Relaxed structures from a DFT study of an adlayer of CH3 on Ir(111)

They can include metastable forms and reference structures, such as a clean host or a free molecule. Learned potentials proposed many of the starting structures, and made any amorphous part.

A slab (C9H27Ir96), relaxed in rev-vdW-DF2 with the first 64 atoms held:
132
Lattice="10.9144 0 0 -5.4572 9.4522 0 0 0 27.5" pbc="T T F"
Ir 1.364 0.788 6
Ir 4.093 0.788 6
Ir 6.822 0.788 6
Ir 9.55 0.788 6
Ir 0 3.151 6
Ir 2.729 3.151 6
Ir 5.457 3.151 6
Ir 8.186 3.151 6
Ir -1.364 5.514 6
Ir 1.364 5.514 6
Ir 4.093 5.514 6
Ir 6.822 5.514 6
Ir -2.729 7.877 6
Ir 0 7.877 6
Ir 2.729 7.877 6
Ir 5.457 7.877 6
Ir 0 0 8.228
Ir 2.729 0 8.228
Ir 5.457 0 8.228
Ir 8.186 0 8.228
Ir -1.364 2.363 8.228
Ir 1.364 2.363 8.228
Ir 4.093 2.363 8.228
Ir 6.822 2.363 8.228
Ir -2.729 4.726 8.228
Ir 0 4.726 8.228
Ir 2.729 4.726 8.228
Ir 5.457 4.726 8.228
Ir -4.093 7.089 8.228
Ir -1.364 7.089 8.228
Ir 1.364 7.089 8.228
Ir 4.093 7.089 8.228
Ir 0 1.575 10.456
Ir 2.729 1.575 10.456
Ir 5.457 1.575 10.456
Ir 8.186 1.575 10.456
Ir -1.364 3.938 10.456
Ir 1.364 3.938 10.456
Ir 4.093 3.938 10.456
Ir 6.822 3.938 10.456
Ir -2.729 6.301 10.456
Ir 0 6.301 10.456
Ir 2.729 6.301 10.456
Ir 5.457 6.301 10.456
Ir -4.093 8.665 10.456
Ir -1.364 8.665 10.456
Ir 1.364 8.665 10.456
Ir 4.093 8.665 10.456
Ir 1.364 0.788 12.684
Ir 4.093 0.788 12.684
Ir 6.822 0.788 12.684
Ir 9.55 0.788 12.684
Ir 0 3.151 12.684
Ir 2.729 3.151 12.684
Ir 5.457 3.151 12.684
Ir 8.186 3.151 12.684
Ir -1.364 5.514 12.684
Ir 1.364 5.514 12.684
Ir 4.093 5.514 12.684
Ir 6.822 5.514 12.684
Ir -2.729 7.877 12.684
Ir 0 7.877 12.684
Ir 2.729 7.877 12.684
Ir 5.457 7.877 12.684
Ir 2.752 0.001 14.918
Ir 1.369 2.368 14.898
Ir 4.085 2.365 14.903
Ir 6.834 2.35 14.885
Ir 9.539 2.368 14.917
Ir -2.702 4.736 14.917
Ir -0.005 4.735 14.938
Ir 2.74 4.731 14.918
Ir 5.457 4.717 14.886
Ir -4.06 7.082 14.898
Ir 1.369 7.066 14.938
Ir 4.088 7.089 14.918
Ir -0.001 9.425 14.898
Ir 2.74 9.441 14.92
Ir 5.456 9.444 14.894
Ir -1.351 7.083 14.963
Ir -0.006 1.566 17.019
Ir 5.452 1.56 17.011
Ir 1.375 3.944 17.046
Ir 6.844 3.929 17.02
Ir 5.48 6.295 17.018
Ir 1.38 8.637 17.049
Ir -4.072 8.664 17.028
Ir 8.134 1.543 17.173
Ir 2.68 1.607 17.171
Ir -1.356 3.887 17.194
Ir 4.158 3.915 17.166
Ir -2.759 6.292 17.192
Ir 0.017 6.289 17.195
Ir 2.779 6.292 17.183
Ir -1.354 8.702 17.195
Ir 4.154 8.67 17.18
C 7.609 1.216 19.214
C 2.152 1.937 19.211
C 4.703 3.687 19.212
C 4.686 8.874 19.232
C -1.285 3.513 19.281
C -3.262 6.292 19.258
C 0.138 6.297 19.295
C 3.07 6.273 19.276
C -1.309 9.06 19.285
H 7.12 0.239 19.393
H 5.002 2.656 19.449
H 1.692 2.926 19.398
H 6.563 6.265 19.437
H 10.453 0.447 19.479
H 4.674 0.541 19.532
H -0.778 2.567 19.519
H 5.528 4.354 19.503
H 4.133 6.275 19.543
H 5.504 8.197 19.521
H 1.45 1.169 19.563
H 6.932 2.002 19.576
H 0.69 5.418 19.639
H 0.676 7.186 19.635
H 8.607 3.458 19.669
H -2.825 5.407 19.735
H 2.601 5.379 19.699
H -0.871 6.289 19.714
H -2.874 7.204 19.725
H 2.596 7.161 19.706
H -2.335 9.137 19.662
H 8.536 1.242 19.794
H 3.074 1.877 19.796
H 3.819 3.931 19.811
H -0.748 4.318 19.779
H -0.799 8.241 19.789
H 3.797 8.633 19.824

A slab (C9H27Ir96), relaxed in rev-vdW-DF2 with the first 64 atoms held:
132
Lattice="10.9144 0 0 -5.4572 9.4522 0 0 0 27.5" pbc="T T F"
Ir 1.364 0.788 6
Ir 4.093 0.788 6
Ir 6.822 0.788 6
Ir 9.55 0.788 6
Ir 0 3.151 6
Ir 2.729 3.151 6
Ir 5.457 3.151 6
Ir 8.186 3.151 6
Ir -1.364 5.514 6
Ir 1.364 5.514 6
Ir 4.093 5.514 6
Ir 6.822 5.514 6
Ir -2.729 7.877 6
Ir 0 7.877 6
Ir 2.729 7.877 6
Ir 5.457 7.877 6
Ir 0 0 8.228
Ir 2.729 0 8.228
Ir 5.457 0 8.228
Ir 8.186 0 8.228
Ir -1.364 2.363 8.228
Ir 1.364 2.363 8.228
Ir 4.093 2.363 8.228
Ir 6.822 2.363 8.228
Ir -2.729 4.726 8.228
Ir 0 4.726 8.228
Ir 2.729 4.726 8.228
Ir 5.457 4.726 8.228
Ir -4.093 7.089 8.228
Ir -1.364 7.089 8.228
Ir 1.364 7.089 8.228
Ir 4.093 7.089 8.228
Ir 0 1.575 10.456
Ir 2.729 1.575 10.456
Ir 5.457 1.575 10.456
Ir 8.186 1.575 10.456
Ir -1.364 3.938 10.456
Ir 1.364 3.938 10.456
Ir 4.093 3.938 10.456
Ir 6.822 3.938 10.456
Ir -2.729 6.301 10.456
Ir 0 6.301 10.456
Ir 2.729 6.301 10.456
Ir 5.457 6.301 10.456
Ir -4.093 8.665 10.456
Ir -1.364 8.665 10.456
Ir 1.364 8.665 10.456
Ir 4.093 8.665 10.456
Ir 1.364 0.788 12.684
Ir 4.093 0.788 12.684
Ir 6.822 0.788 12.684
Ir 9.55 0.788 12.684
Ir 0 3.151 12.684
Ir 2.729 3.151 12.684
Ir 5.457 3.151 12.684
Ir 8.186 3.151 12.684
Ir -1.364 5.514 12.684
Ir 1.364 5.514 12.684
Ir 4.093 5.514 12.684
Ir 6.822 5.514 12.684
Ir -2.729 7.877 12.684
Ir 0 7.877 12.684
Ir 2.729 7.877 12.684
Ir 5.457 7.877 12.684
Ir 0.029 0.009 14.904
Ir 8.195 0.006 14.864
Ir -1.35 2.346 14.912
Ir 4.067 2.38 14.935
Ir 6.821 2.363 14.889
Ir -2.718 4.726 14.891
Ir 0.029 4.7 14.897
Ir 5.441 4.731 14.918
Ir -4.074 7.08 14.919
Ir -1.367 7.091 14.916
Ir 1.378 7.073 14.881
Ir 4.1 7.072 14.907
Ir -0.021 9.45 14.882
Ir 2.731 0.004 14.967
Ir 1.378 2.357 14.978
Ir 2.735 4.72 14.965
Ir 5.456 1.571 17.024
Ir -1.356 3.902 17.027
Ir 6.836 3.934 17.023
Ir 0.022 6.288 17.017
Ir 1.376 8.675 16.997
Ir 4.053 8.696 16.994
Ir 5.487 6.349 17.127
Ir -4.051 8.639 17.1
Ir -0.034 1.545 17.202
Ir 2.762 1.566 17.204
Ir 8.135 1.573 17.18
Ir 1.349 3.956 17.197
Ir 4.158 3.968 17.199
Ir -2.67 6.221 17.173
Ir 2.722 6.359 17.2
Ir -1.303 8.634 17.185
C 5.862 7.385 18.95
H -4.319 8.283 19.003
C 7.6 1.595 19.238
C -2.539 5.608 19.215
C -0.856 8.38 19.249
C -0.282 1.253 19.286
C 2.927 1.467 19.306
C 4.612 4.038 19.279
C 1.035 4.234 19.275
C 2.642 6.837 19.271
H 6.509 1.565 19.404
H -1.658 4.982 19.433
H 4.95 7.774 19.412
H 10.069 0.339 19.511
H 7.489 5.028 19.515
H 0.388 5.098 19.486
H -0.395 7.403 19.459
H 2.946 7.876 19.471
H 3.976 1.491 19.621
H 5.341 3.268 19.562
H 5.013 5.011 19.579
H 6.36 6.674 19.619
H -0.173 9.162 19.608
H 2.481 0.536 19.672
H 8.03 0.714 19.732
H -0.848 2.093 19.704
H 2.4 2.319 19.742
H 7.983 2.514 19.706
H 0.565 3.349 19.704
H 1.625 6.72 19.66
H 0.695 1.187 19.768
H 3.683 3.848 19.826
H 1.998 4.421 19.759
H 3.318 6.159 19.809
H -2.465 6.516 19.828
H -1.798 8.44 19.809

A slab (C10H30Ir96), relaxed in rev-vdW-DF2 with the first 64 atoms held:
136
Lattice="10.9144 0 0 -5.4572 9.4522 0 0 0 27.5" pbc="T T F"
Ir 1.364 0.788 6
Ir 4.093 0.788 6
Ir 6.822 0.788 6
Ir 9.55 0.788 6
Ir 0 3.151 6
Ir 2.729 3.151 6
Ir 5.457 3.151 6
Ir 8.186 3.151 6
Ir -1.364 5.514 6
Ir 1.364 5.514 6
Ir 4.093 5.514 6
Ir 6.822 5.514 6
Ir -2.729 7.877 6
Ir 0 7.877 6
Ir 2.729 7.877 6
Ir 5.457 7.877 6
Ir 0 0 8.228
Ir 2.729 0 8.228
Ir 5.457 0 8.228
Ir 8.186 0 8.228
Ir -1.364 2.363 8.228
Ir 1.364 2.363 8.228
Ir 4.093 2.363 8.228
Ir 6.822 2.363 8.228
Ir -2.729 4.726 8.228
Ir 0 4.726 8.228
Ir 2.729 4.726 8.228
Ir 5.457 4.726 8.228
Ir -4.093 7.089 8.228
Ir -1.364 7.089 8.228
Ir 1.364 7.089 8.228
Ir 4.093 7.089 8.228
Ir 0 1.575 10.456
Ir 2.729 1.575 10.456
Ir 5.457 1.575 10.456
Ir 8.186 1.575 10.456
Ir -1.364 3.938 10.456
Ir 1.364 3.938 10.456
Ir 4.093 3.938 10.456
Ir 6.822 3.938 10.456
Ir -2.729 6.301 10.456
Ir 0 6.301 10.456
Ir 2.729 6.301 10.456
Ir 5.457 6.301 10.456
Ir -4.093 8.665 10.456
Ir -1.364 8.665 10.456
Ir 1.364 8.665 10.456
Ir 4.093 8.665 10.456
Ir 1.364 0.788 12.684
Ir 4.093 0.788 12.684
Ir 6.822 0.788 12.684
Ir 9.55 0.788 12.684
Ir 0 3.151 12.684
Ir 2.729 3.151 12.684
Ir 5.457 3.151 12.684
Ir 8.186 3.151 12.684
Ir -1.364 5.514 12.684
Ir 1.364 5.514 12.684
Ir 4.093 5.514 12.684
Ir 6.822 5.514 12.684
Ir -2.729 7.877 12.684
Ir 0 7.877 12.684
Ir 2.729 7.877 12.684
Ir 5.457 7.877 12.684
Ir 0.017 0.002 14.893
Ir 2.748 0.007 14.929
Ir 8.179 0.001 14.904
Ir -1.349 2.342 14.902
Ir 4.074 2.372 14.934
Ir 6.818 2.357 14.883
Ir -2.721 4.729 14.877
Ir 0.035 4.716 14.897
Ir 5.438 4.732 14.909
Ir -4.083 7.075 14.913
Ir -1.357 7.094 14.919
Ir 1.386 7.096 14.923
Ir 4.088 7.074 14.92
Ir 0 9.438 14.917
Ir 1.383 2.36 14.959
Ir 2.734 4.723 14.963
Ir 5.456 1.562 17.03
Ir -1.338 3.922 17.003
Ir 6.818 3.944 17
Ir 0.018 6.298 17.029
Ir -4.062 8.644 17.024
Ir 4.085 8.669 17.015
Ir 8.166 1.633 17.144
Ir -0.013 1.51 17.17
Ir 2.744 1.56 17.203
Ir 1.327 3.942 17.184
Ir 4.15 3.93 17.179
Ir -2.691 6.22 17.161
Ir 2.738 6.308 17.199
Ir 5.484 6.345 17.168
Ir -1.358 8.623 17.179
Ir 1.385 8.697 17.175
C -0.237 0.839 19.175
C 8.108 2.288 19.173
C 4.638 3.721 19.234
C 0.853 4.136 19.242
C -2.616 5.584 19.197
C 5.725 7.03 19.164
H 9.789 0.202 19.321
C 2.73 1.462 19.308
C 2.754 6.389 19.305
H -4.306 7.675 19.301
C -1.384 8.331 19.268
C 1.435 8.984 19.265
H 5.163 2.777 19.443
H 8.885 3.032 19.393
H 7.527 4.838 19.426
H 0.622 0.269 19.523
H 6.349 0.441 19.548
H 7.139 2.724 19.452
H 0.333 5.08 19.459
H -1.643 5.157 19.474
H 4.862 7.593 19.516
H 2.323 0.51 19.642
H 0.214 3.32 19.588
H 5.269 4.539 19.588
H 3.163 7.341 19.638
H -0.839 7.423 19.55
H -2.414 8.239 19.622
H 2.466 9.074 19.618
H 3.748 1.535 19.69
H 2.121 2.265 19.721
H 3.363 5.585 19.716
H 1.736 6.316 19.689
H 0.977 8.12 19.747
H 8.284 1.417 19.808
H -0.365 1.718 19.82
H 3.699 3.707 19.798
H 1.79 4.135 19.809
H 5.868 6.153 19.808
H -2.793 6.459 19.826
H -0.925 9.195 19.75

A slab (C10H30Ir96), relaxed in rev-vdW-DF2 with the first 64 atoms held:
136
Lattice="10.9144 0 0 -5.4572 9.4522 0 0 0 27.5" pbc="T T F"
Ir 1.364 0.788 6
Ir 4.093 0.788 6
Ir 6.822 0.788 6
Ir 9.55 0.788 6
Ir 0 3.151 6
Ir 2.729 3.151 6
Ir 5.457 3.151 6
Ir 8.186 3.151 6
Ir -1.364 5.514 6
Ir 1.364 5.514 6
Ir 4.093 5.514 6
Ir 6.822 5.514 6
Ir -2.729 7.877 6
Ir 0 7.877 6
Ir 2.729 7.877 6
Ir 5.457 7.877 6
Ir 0 0 8.228
Ir 2.729 0 8.228
Ir 5.457 0 8.228
Ir 8.186 0 8.228
Ir -1.364 2.363 8.228
Ir 1.364 2.363 8.228
Ir 4.093 2.363 8.228
Ir 6.822 2.363 8.228
Ir -2.729 4.726 8.228
Ir 0 4.726 8.228
Ir 2.729 4.726 8.228
Ir 5.457 4.726 8.228
Ir -4.093 7.089 8.228
Ir -1.364 7.089 8.228
Ir 1.364 7.089 8.228
Ir 4.093 7.089 8.228
Ir 0 1.575 10.456
Ir 2.729 1.575 10.456
Ir 5.457 1.575 10.456
Ir 8.186 1.575 10.456
Ir -1.364 3.938 10.456
Ir 1.364 3.938 10.456
Ir 4.093 3.938 10.456
Ir 6.822 3.938 10.456
Ir -2.729 6.301 10.456
Ir 0 6.301 10.456
Ir 2.729 6.301 10.456
Ir 5.457 6.301 10.456
Ir -4.093 8.665 10.456
Ir -1.364 8.665 10.456
Ir 1.364 8.665 10.456
Ir 4.093 8.665 10.456
Ir 1.364 0.788 12.684
Ir 4.093 0.788 12.684
Ir 6.822 0.788 12.684
Ir 9.55 0.788 12.684
Ir 0 3.151 12.684
Ir 2.729 3.151 12.684
Ir 5.457 3.151 12.684
Ir 8.186 3.151 12.684
Ir -1.364 5.514 12.684
Ir 1.364 5.514 12.684
Ir 4.093 5.514 12.684
Ir 6.822 5.514 12.684
Ir -2.729 7.877 12.684
Ir 0 7.877 12.684
Ir 2.729 7.877 12.684
Ir 5.457 7.877 12.684
Ir -1.353 2.384 14.865
Ir 1.364 2.365 14.88
Ir 4.102 2.368 14.892
Ir 6.821 2.366 14.945
Ir 0.012 4.747 14.915
Ir 2.733 4.708 14.914
Ir -2.745 4.755 14.927
Ir 1.357 7.078 14.919
Ir 4.114 7.061 14.89
Ir -5.436 9.446 14.896
Ir -2.722 9.422 14.916
Ir 0.009 9.424 14.916
Ir 2.726 9.44 14.892
Ir 5.464 4.722 14.957
Ir -4.084 7.084 14.966
Ir -1.366 7.085 14.957
Ir 2.682 1.589 16.992
Ir 8.212 1.597 17.043
Ir -1.359 3.985 17.017
Ir 2.73 6.278 17.034
Ir 4.119 8.624 16.994
Ir -0.044 1.591 17.087
Ir 5.487 1.552 17.067
Ir -1.337 8.713 17.137
Ir 1.352 3.906 17.175
Ir 4.088 3.889 17.19
Ir 6.858 3.917 17.192
Ir -2.728 6.324 17.197
Ir 0.026 6.309 17.181
Ir 5.416 6.301 17.18
Ir -4.1 8.715 17.214
Ir 1.461 8.652 17.175
H 8.616 1.537 18.922
C 9.766 1.494 18.893
C 4.51 0.275 18.96
H 5.231 1.172 18.989
C 4.825 6.452 19.214
C 1.975 8.812 19.239
C 4.037 3.527 19.273
C 1.137 3.628 19.261
C 7.192 3.599 19.263
C 0.165 6.329 19.279
C -2.736 6.402 19.305
C -4.059 9.162 19.287
H 9.968 0.557 19.421
H 3.604 0.664 19.432
H 3.735 6.339 19.364
H 3.037 8.601 19.43
H 1.509 0.786 19.475
H -0.891 2.352 19.523
H 3.412 2.663 19.513
H 8.26 3.636 19.514
H 7.212 0.365 19.623
H 1.431 2.623 19.58
H 6.805 2.626 19.598
H 0.097 3.788 19.555
H 1.21 6.223 19.589
H -2.139 7.249 19.643
H 5.104 7.424 19.625
H -0.435 9.024 19.628
H 5.033 3.346 19.671
H -2.293 5.49 19.705
H -0.411 5.508 19.703
H -3.755 6.507 19.679
H -0.241 7.261 19.673
H 1.752 4.363 19.782
H 3.61 4.4 19.771
H 6.69 4.399 19.817
H 5.319 5.656 19.782
H 1.404 8.086 19.817
H -3.238 8.636 19.773
H -4.994 8.856 19.769

A slab (C10H30Ir96), relaxed in rev-vdW-DF2 with the first 64 atoms held:
136
Lattice="10.9144 0 0 -5.4572 9.4522 0 0 0 27.5" pbc="T T F"
Ir 1.364 0.788 6
Ir 4.093 0.788 6
Ir 6.822 0.788 6
Ir 9.55 0.788 6
Ir 0 3.151 6
Ir 2.729 3.151 6
Ir 5.457 3.151 6
Ir 8.186 3.151 6
Ir -1.364 5.514 6
Ir 1.364 5.514 6
Ir 4.093 5.514 6
Ir 6.822 5.514 6
Ir -2.729 7.877 6
Ir 0 7.877 6
Ir 2.729 7.877 6
Ir 5.457 7.877 6
Ir 0 0 8.228
Ir 2.729 0 8.228
Ir 5.457 0 8.228
Ir 8.186 0 8.228
Ir -1.364 2.363 8.228
Ir 1.364 2.363 8.228
Ir 4.093 2.363 8.228
Ir 6.822 2.363 8.228
Ir -2.729 4.726 8.228
Ir 0 4.726 8.228
Ir 2.729 4.726 8.228
Ir 5.457 4.726 8.228
Ir -4.093 7.089 8.228
Ir -1.364 7.089 8.228
Ir 1.364 7.089 8.228
Ir 4.093 7.089 8.228
Ir 0 1.575 10.456
Ir 2.729 1.575 10.456
Ir 5.457 1.575 10.456
Ir 8.186 1.575 10.456
Ir -1.364 3.938 10.456
Ir 1.364 3.938 10.456
Ir 4.093 3.938 10.456
Ir 6.822 3.938 10.456
Ir -2.729 6.301 10.456
Ir 0 6.301 10.456
Ir 2.729 6.301 10.456
Ir 5.457 6.301 10.456
Ir -4.093 8.665 10.456
Ir -1.364 8.665 10.456
Ir 1.364 8.665 10.456
Ir 4.093 8.665 10.456
Ir 1.364 0.788 12.684
Ir 4.093 0.788 12.684
Ir 6.822 0.788 12.684
Ir 9.55 0.788 12.684
Ir 0 3.151 12.684
Ir 2.729 3.151 12.684
Ir 5.457 3.151 12.684
Ir 8.186 3.151 12.684
Ir -1.364 5.514 12.684
Ir 1.364 5.514 12.684
Ir 4.093 5.514 12.684
Ir 6.822 5.514 12.684
Ir -2.729 7.877 12.684
Ir 0 7.877 12.684
Ir 2.729 7.877 12.684
Ir 5.457 7.877 12.684
Ir -1.353 2.378 14.874
Ir 1.358 2.364 14.892
Ir 4.093 2.373 14.89
Ir 6.805 2.378 14.916
Ir 0.011 4.744 14.918
Ir 2.731 4.71 14.916
Ir -2.742 4.754 14.932
Ir 1.359 7.08 14.918
Ir 4.118 7.062 14.898
Ir -5.433 9.449 14.905
Ir -2.722 9.425 14.916
Ir 0.008 9.425 14.909
Ir 2.731 9.44 14.881
Ir 5.463 4.726 14.959
Ir -4.081 7.083 14.969
Ir -1.364 7.082 14.955
Ir 2.685 1.593 16.996
Ir 8.192 1.589 16.993
Ir -1.353 3.957 17.026
Ir 2.734 6.284 17.033
Ir 4.12 8.644 17.003
Ir -0.055 1.577 17.135
Ir 5.487 1.557 17.059
Ir -1.33 8.714 17.127
Ir 1.348 3.908 17.173
Ir 4.09 3.899 17.192
Ir 6.865 3.905 17.186
Ir -2.713 6.312 17.195
Ir 0.036 6.317 17.18
Ir 5.423 6.306 17.184
Ir -4.08 8.707 17.211
Ir 1.47 8.663 17.168
C 4.511 0.354 18.914
H 5.301 1.197 18.967
C 10.114 1.338 19.12
C 7.224 3.534 19.246
C 4.865 6.478 19.223
C 1.983 8.911 19.223
H 9.201 1.91 19.335
C 4.056 3.588 19.282
C 1.154 3.68 19.262
C -2.667 6.311 19.302
C 0.245 6.409 19.274
C -3.903 9.086 19.287
H 9.906 0.29 19.361
H 3.624 0.806 19.361
H 3.782 6.341 19.386
H 7.552 0.517 19.493
H 1.679 0.704 19.486
H 3.481 2.698 19.543
H 8.294 3.555 19.49
H 2.913 8.392 19.49
H 6.828 2.563 19.573
H 1.572 2.724 19.593
H 0.098 3.716 19.552
H 1.302 6.399 19.565
H 5.128 7.462 19.616
H -0.504 9.085 19.613
H 5.061 3.473 19.681
H -2.204 5.394 19.668
H -0.262 5.559 19.728
H -3.68 6.398 19.699
H -2.07 7.15 19.655
H -0.216 7.321 19.655
H -3.049 8.559 19.705
H -0.019 1.697 19.796
H 6.742 4.335 19.819
H 3.579 4.445 19.761
H 1.691 4.489 19.759
H 5.385 5.701 19.797
H 1.192 8.48 19.841
H -4.805 8.766 19.817

A slab (C10H30Ir96), relaxed in rev-vdW-DF2 with the first 64 atoms held:
136
Lattice="10.9144 0 0 -5.4572 9.4522 0 0 0 27.5" pbc="T T F"
Ir 1.364 0.788 6
Ir 4.093 0.788 6
Ir 6.822 0.788 6
Ir 9.55 0.788 6
Ir 0 3.151 6
Ir 2.729 3.151 6
Ir 5.457 3.151 6
Ir 8.186 3.151 6
Ir -1.364 5.514 6
Ir 1.364 5.514 6
Ir 4.093 5.514 6
Ir 6.822 5.514 6
Ir -2.729 7.877 6
Ir 0 7.877 6
Ir 2.729 7.877 6
Ir 5.457 7.877 6
Ir 0 0 8.228
Ir 2.729 0 8.228
Ir 5.457 0 8.228
Ir 8.186 0 8.228
Ir -1.364 2.363 8.228
Ir 1.364 2.363 8.228
Ir 4.093 2.363 8.228
Ir 6.822 2.363 8.228
Ir -2.729 4.726 8.228
Ir 0 4.726 8.228
Ir 2.729 4.726 8.228
Ir 5.457 4.726 8.228
Ir -4.093 7.089 8.228
Ir -1.364 7.089 8.228
Ir 1.364 7.089 8.228
Ir 4.093 7.089 8.228
Ir 0 1.575 10.456
Ir 2.729 1.575 10.456
Ir 5.457 1.575 10.456
Ir 8.186 1.575 10.456
Ir -1.364 3.938 10.456
Ir 1.364 3.938 10.456
Ir 4.093 3.938 10.456
Ir 6.822 3.938 10.456
Ir -2.729 6.301 10.456
Ir 0 6.301 10.456
Ir 2.729 6.301 10.456
Ir 5.457 6.301 10.456
Ir -4.093 8.665 10.456
Ir -1.364 8.665 10.456
Ir 1.364 8.665 10.456
Ir 4.093 8.665 10.456
Ir 1.364 0.788 12.684
Ir 4.093 0.788 12.684
Ir 6.822 0.788 12.684
Ir 9.55 0.788 12.684
Ir 0 3.151 12.684
Ir 2.729 3.151 12.684
Ir 5.457 3.151 12.684
Ir 8.186 3.151 12.684
Ir -1.364 5.514 12.684
Ir 1.364 5.514 12.684
Ir 4.093 5.514 12.684
Ir 6.822 5.514 12.684
Ir -2.729 7.877 12.684
Ir 0 7.877 12.684
Ir 2.729 7.877 12.684
Ir 5.457 7.877 12.684
Ir 10.892 0.002 14.916
Ir 1.351 2.356 14.874
Ir 4.123 2.364 14.878
Ir 6.868 2.366 14.931
Ir -0.012 4.726 14.889
Ir 2.751 4.73 14.915
Ir 5.473 4.715 14.938
Ir -1.365 7.088 14.909
Ir 1.378 7.098 14.93
Ir 4.081 7.086 14.925
Ir 6.824 7.062 14.889
Ir -2.716 9.438 14.865
Ir 0.028 9.434 14.919
Ir 8.197 0.001 14.96
Ir -1.36 2.358 14.957
Ir -2.72 4.718 14.959
Ir 2.738 1.563 16.979
Ir 5.491 1.566 17.018
Ir 1.373 3.917 16.996
Ir -0.005 6.311 17.034
Ir -4.068 8.668 16.991
Ir 5.436 6.265 17.058
Ir 0.071 1.562 17.194
Ir 8.231 1.567 17.191
Ir 4.092 3.861 17.165
Ir 6.823 3.928 17.197
Ir -1.31 3.973 17.179
Ir 2.695 6.24 17.182
Ir -2.745 6.344 17.169
Ir 4.14 8.611 17.154
Ir -1.374 8.706 17.163
Ir 1.364 8.655 17.192
H 5.178 6.9 19.137
C 4.732 7.933 19.079
C 3.863 3.26 19.195
C -0.783 4.492 19.173
C 2.403 5.798 19.234
C -2.985 6.721 19.242
C -1.562 9.291 19.196
C 0.571 1.502 19.256
C 8.364 1.54 19.297
C 6.658 3.929 19.292
H -0.323 5.497 19.276
C 1.233 8.607 19.29
H 4.574 0.657 19.446
H 2.84 2.953 19.437
H 1.994 4.795 19.398
H -3.396 7.716 19.44
H 2.883 0.166 19.456
H 1.171 0.622 19.515
H 4.519 2.428 19.459
H 5.47 8.598 19.536
H 8.869 0.633 19.634
H 1.153 2.378 19.564
H 8.904 2.421 19.649
H 6.251 2.983 19.646
H -0.074 3.776 19.594
H 5.986 4.728 19.623
H 0.54 7.818 19.6
H 6.311 0.1 19.675
H 7.359 1.556 19.715
H 7.64 4.064 19.744
H 3.37 5.856 19.746
H 7.257 5.993 19.689
H 1.712 6.504 19.689
H -2.006 6.655 19.727
H 3.834 7.875 19.704
H 2.215 8.426 19.729
H -0.349 1.472 19.844
H 4.13 4.115 19.822
H -1.693 4.515 19.782
H -1.3 8.43 19.816
